Relaxed crystal structures

TiCu3Au2 (P63/mmc), relaxed in r2SCAN:
{"group": "P6_3/mmc", "cell": {"a": 4.391, "c": 10.422}, "sites": [["Ti", "2a", 0, 0, 0], ["Cu", "2b", 0, 0, 0.25], ["Cu", "4f", "1/3", "2/3", 0.1349], ["Au", "4f", "1/3", "2/3", 0.6192]]}

TiCu3Au2 (P4/mmm), relaxed in r2SCAN:
{"group": "P4/mmm", "cell": {"a": 3.008, "c": 9.482}, "sites": [["Ti", "1a", 0, 0, 0], ["Cu", "1d", 0.5, 0.5, 0.5], ["Cu", "2g", 0, 0, 0.3654], ["Au", "2h", 0.5, 0.5, 0.1938]]}

TiCu3Au2 (P-62m), relaxed in r2SCAN:
{"group": "P-62m", "cell": {"a": 4.747, "c": 4.433}, "sites": [["Ti", "1a", 0, 0, 0], ["Au", "2c", "1/3", "2/3", 0], ["Cu", "3g", 0.3197, 0, 0.5]]}

TiCu3Au2 (Cmcm), relaxed in r2SCAN:
{"group": "Cmcm", "cell": {"a": 2.804, "b": 30.025, "c": 4.053}, "sites": [["Cu", "4c", 0, 0.0451, 0.25], ["Cu", "4c", 0, 0.4761, 0.25], ["Cu", "4c", 0, 0.9078, 0.25], ["Au", "4c", 0, 0.6284, 0.25], ["Ti", "4c", 0, 0.8208, 0.25], ["Au", "4c", 0, 0.7244, 0.25]]}

TiCu3Au2 (I4/mmm), relaxed in r2SCAN:
{"group": "I4/mmm", "cell": {"a": 3.473, "c": 29.228}, "sites": [["Cu", "2a", 0, 0, 0], ["Cu", "2b", 0, 0, 0.5], ["Cu", "8g", 0, 0.5, 0.0635], ["Au", "4e", 0, 0, 0.1309], ["Ti", "4e", 0, 0, 0.3229], ["Au", "4e", 0, 0, 0.2258]]}

TiCu3Au2 (P-1), relaxed in r2SCAN:
{"group": "P-1", "cell": {"a": 4.966, "b": 4.965, "c": 16.166, "alpha": 85.57, "beta": 96.02, "gamma": 120.07}, "sites": [["Cu", "1a", 0, 0, 0], ["Cu", "1d", 0.5, 0, 0], ["Cu", "1c", 0, 0.5, 0], ["Cu", "1e", 0.5, 0.5, 0], ["Cu", "2i", 0.208, 0.3272, 0.1321], ["Cu", "2i", 0.7024, 0.3172, 0.1248], ["Cu", "2i", 0.201, 0.825, 0.1321], ["Cu", "2i", 0.7096, 0.821, 0.1322], ["Ti", "2i", 0.0981, 0.0202, 0.2794], ["Au", "2i", 0.434, 0.6895, 0.2725], ["Au", "2i", 0.7692, 0.3582, 0.2792], ["Ti", "2i", 0.7601, 0.0067, 0.4234], ["Au", "2i", 0.1018, 0.6832, 0.4267], ["Au", "2i", 0.4253, 0.3373, 0.4255]]}

TiCu3Au2 (Cmcm), relaxed in r2SCAN:
{"group": "Cmcm", "cell": {"a": 3.461, "b": 169.602, "c": 3.501}, "sites": [["Cu", "4c", 0, 0.0055, 0.25], ["Cu", "4c", 0, 0.4945, 0.25], ["Cu", "4c", 0, 0.9836, 0.25], ["Cu", "4c", 0, 0.5164, 0.25], ["Cu", "4c", 0, 0.0273, 0.25], ["Cu", "4c", 0, 0.4727, 0.25], ["Cu", "4c", 0, 0.9618, 0.25], ["Cu", "4c", 0, 0.5382, 0.25], ["Cu", "4c", 0, 0.0492, 0.25], ["Cu", "4c", 0, 0.4508, 0.25], ["Cu", "4c", 0, 0.9399, 0.25], ["Cu", "4c", 0, 0.5601, 0.25], ["Cu", "4c", 0, 0.071, 0.25], ["Cu", "4c", 0, 0.429, 0.25], ["Cu", "4c", 0, 0.918, 0.25], ["Cu", "4c", 0, 0.5819, 0.25], ["Cu", "4c", 0, 0.0929, 0.25], ["Cu", "4c", 0, 0.4072, 0.25], ["Au", "4c", 0, 0.8956, 0.25], ["Ti", "4c", 0, 0.6123, 0.25], ["Au", "4c", 0, 0.8792, 0.25], ["Au", "4c", 0, 0.6291, 0.25], ["Ti", "4c", 0, 0.8626, 0.25], ["Au", "4c", 0, 0.6457, 0.25], ["Au", "4c", 0, 0.8458, 0.25], ["Ti", "4c", 0, 0.6624, 0.25], ["Au", "4c", 0, 0.8293, 0.25], ["Au", "4c", 0, 0.6792, 0.25], ["Ti", "4c", 0, 0.8125, 0.25], ["Au", "4c", 0, 0.6957, 0.25], ["Au", "4c", 0, 0.7958, 0.25], ["Ti", "4c", 0, 0.7125, 0.25], ["Au", "4c", 0, 0.7793, 0.25], ["Au", "4c", 0, 0.7292, 0.25], ["Ti", "4c", 0, 0.7625, 0.25], ["Au", "4c", 0, 0.7458, 0.25]]}

TiCu3Au2 (Pmm2), relaxed in r2SCAN:
{"group": "Pmm2", "cell": {"a": 3.566, "b": 3.441, "c": 21.447}, "sites": [["Au", "1a", 0, 0, 0], ["Ti", "1d", 0.5, 0.5, 0.0614], ["Au", "1a", 0, 0, 0.1285], ["Au", "1d", 0.5, 0.5, 0.1938], ["Ti", "1a", 0, 0, 0.2597], ["Au", "1d", 0.5, 0.5, 0.3239], ["Au", "1a", 0, 0, 0.3948], ["Ti", "1d", 0.5, 0.5, 0.4543], ["Au", "1b", 0, 0.5, 0.5514], ["Cu", "1c", 0.5, 0, 0.5631], ["Cu", "1a", 0, 0, 0.652], ["Cu", "1d", 0.5, 0.5, 0.6517], ["Cu", "1b", 0, 0.5, 0.7372], ["Cu", "1c", 0.5, 0, 0.7372], ["Cu", "1a", 0, 0, 0.8236], ["Cu", "1d", 0.5, 0.5, 0.823], ["Cu", "1b", 0, 0.5, 0.9082], ["Cu", "1c", 0.5, 0, 0.9098]]}

TiCu3Au2 (Cmce), relaxed in r2SCAN:
{"group": "Cmce", "cell": {"a": 7.647, "b": 16.297, "c": 10.91}, "sites": [["Ti", "8e", 0.25, 0.1711, 0.25], ["Ti", "8f", 0, 0.0788, 0.6237], ["Cu", "8e", 0.25, 0.0046, 0.25], ["Cu", "8f", 0, 0.0838, 0.1241], ["Cu", "8f", 0, 0.0828, 0.8751], ["Cu", "8f", 0, 0.2435, 0.8775], ["Cu", "16g", 0.2446, 0.1672, 0.0008], ["Au", "8d", 0.2341, 0, 0], ["Au", "8e", 0.25, 0.3411, 0.25], ["Au", "8f", 0, 0.0909, 0.3709], ["Au", "8f", 0, 0.2492, 0.1182]]}

TiCu3Au2 (C2/m), relaxed in r2SCAN:
{"group": "C2/m", "cell": {"a": 9.128, "b": 3.177, "c": 76.554, "beta": 88.58}, "sites": [["Ti", "2a", 0, 0, 0], ["Au", "4i", 0.715, 0, 0.015], ["Au", "4i", 0.4354, 0, 0.03], ["Ti", "4i", 0.1504, 0, 0.045], ["Au", "4i", 0.8654, 0, 0.06], ["Au", "4i", 0.5858, 0, 0.075], ["Ti", "4i", 0.3008, 0, 0.09], ["Au", "4i", 1.0158, 0, 0.105], ["Au", "4i", 0.7362, 0, 0.1199], ["Ti", "4i", 0.4513, 0, 0.135], ["Au", "4i", 0.1663, 0, 0.15], ["Au", "4i", 0.8867, 0, 0.1649], ["Ti", "4i", 0.6017, 0, 0.1799], ["Au", "4i", 0.3166, 0, 0.1949], ["Au", "4i", 1.037, 0, 0.2099], ["Ti", "4i", 0.7521, 0, 0.225], ["Au", "4i", 0.4675, 0, 0.2399], ["Au", "4i", 0.1886, 0, 0.255], ["Ti", "4i", 0.9027, 0, 0.27], ["Au", "4i", 0.6158, 0, 0.2847], ["Cu", "4i", 0.3243, 0, 0.2972], ["Cu", "4i", 1.0071, 0, 0.3087], ["Cu", "4i", 0.7055, 0, 0.319], ["Cu", "4i", 0.398, 0, 0.3298], ["Cu", "4i", 0.0919, 0, 0.3404], ["Cu", "4i", 0.786, 0, 0.3509], ["Cu", "4i", 0.4796, 0, 0.3617], ["Cu", "4i", 0.1742, 0, 0.3722], ["Cu", "4i", 0.8675, 0, 0.383], ["Cu", "4i", 0.5621, 0, 0.3936], ["Cu", "4i", 0.2554, 0, 0.4043], ["Cu", "4i", 0.9496, 0, 0.4148], ["Cu", "4i", 0.6432, 0, 0.4255], ["Cu", "4i", 0.3374, 0, 0.4361], ["Cu", "4i", 0.0308, 0, 0.4468], ["Cu", "4i", 0.7248, 0, 0.4574], ["Cu", "4i", 0.4185, 0, 0.4681], ["Cu", "4i", 0.1125, 0, 0.4787], ["Cu", "4i", 0.8063, 0, 0.4894], ["Cu", "2d", 0.5, 0, 0.5]]}
